Crystal record: Hf4InSn (P4/mcc)

The starting structure is a guess, made by putting other elements into a known structure and scaling its cell.

The geometry is from r2SCAN (our DFT code, 500 eV cutoff) under symmetry constraints. Single-point runs followed with the hybrid HSE06 (our DFT code). Values from PBEsol (our DFT code) and the machine-learned potential SevenNet-0 follow a separate relaxation.

Computing times, on virtual CPUs of a shared AMD EPYC server
Method | k-points | One run
r2SCAN (our DFT code) | 5×5×6 | 98 s on 1 CPU
r2SCAN (VASP) | 5×5×6 | not given
PBEsol (our DFT code) | 5×5×6 | 53 s on 1 CPU
r2SCAN+SOC (our DFT code) | 5×5×6 | 76 s on 4 CPUs
HSE06 (our DFT code) | 5×5×6 | 55 s on 12 CPUs
HSEsol (our DFT code) | 5×5×6 | 45 s on 12 CPUs
SevenNet-0 | n/a | under 1 s on 1 CPU
One run is the wall time to compute the 12-atom cell from scratch, at fixed geometry with those k-points, plus any analysis of its bands, orbitals and charges, which differs between methods.

HSE06 tends to make a metal's bands too wide and its moments too large, so a GGA is often nearer to measurement. The density of states is a broadened average over interpolated bands, and can be 20% or more from the value at the Fermi level itself.

The crystal is tetragonal (P4/mcc). Its primitive cell in extended XYZ format, in Å:
12
Lattice="6.9218 0 0 0 6.9218 0 0 0 5.5557" pbc="T T T"
In 0 0 1.389
In 0 0 4.167
Sn 3.461 3.461 1.389
Sn 3.461 3.461 4.167
Hf 1.032 2.434 0
Hf 5.89 4.488 0
Hf 4.488 1.032 0
Hf 2.434 5.89 0
Hf 1.032 4.488 2.778
Hf 5.89 2.434 2.778
Hf 4.488 5.89 2.778
Hf 2.434 1.032 2.778

Property | Method and value
Formation energy (eV/atom) | r2SCAN gives −0.223, PBEsol gives −0.208, SevenNet-0 gives −0.141
Volume per atom (Å³) | r2SCAN gives 22.18, PBEsol gives 21.65, SevenNet-0 gives 22.69
Bulk modulus (GPa) | PBEsol gives 118
Density of states within 0.4 eV of E_F (states/eV per atom) | r2SCAN gives 0.70, HSE06 gives 0.54, PBEsol gives 0.78

It has no band gap in r2SCAN, and the states at the Fermi level are mainly Hf d. It has none in HSE06 or HSEsol either.

At 0 K, PBEsol finds no imaginary vibration at the zone centre, though SevenNet-0 finds it unstable, with imaginary vibration at the zone centre (down to 30i cm⁻¹).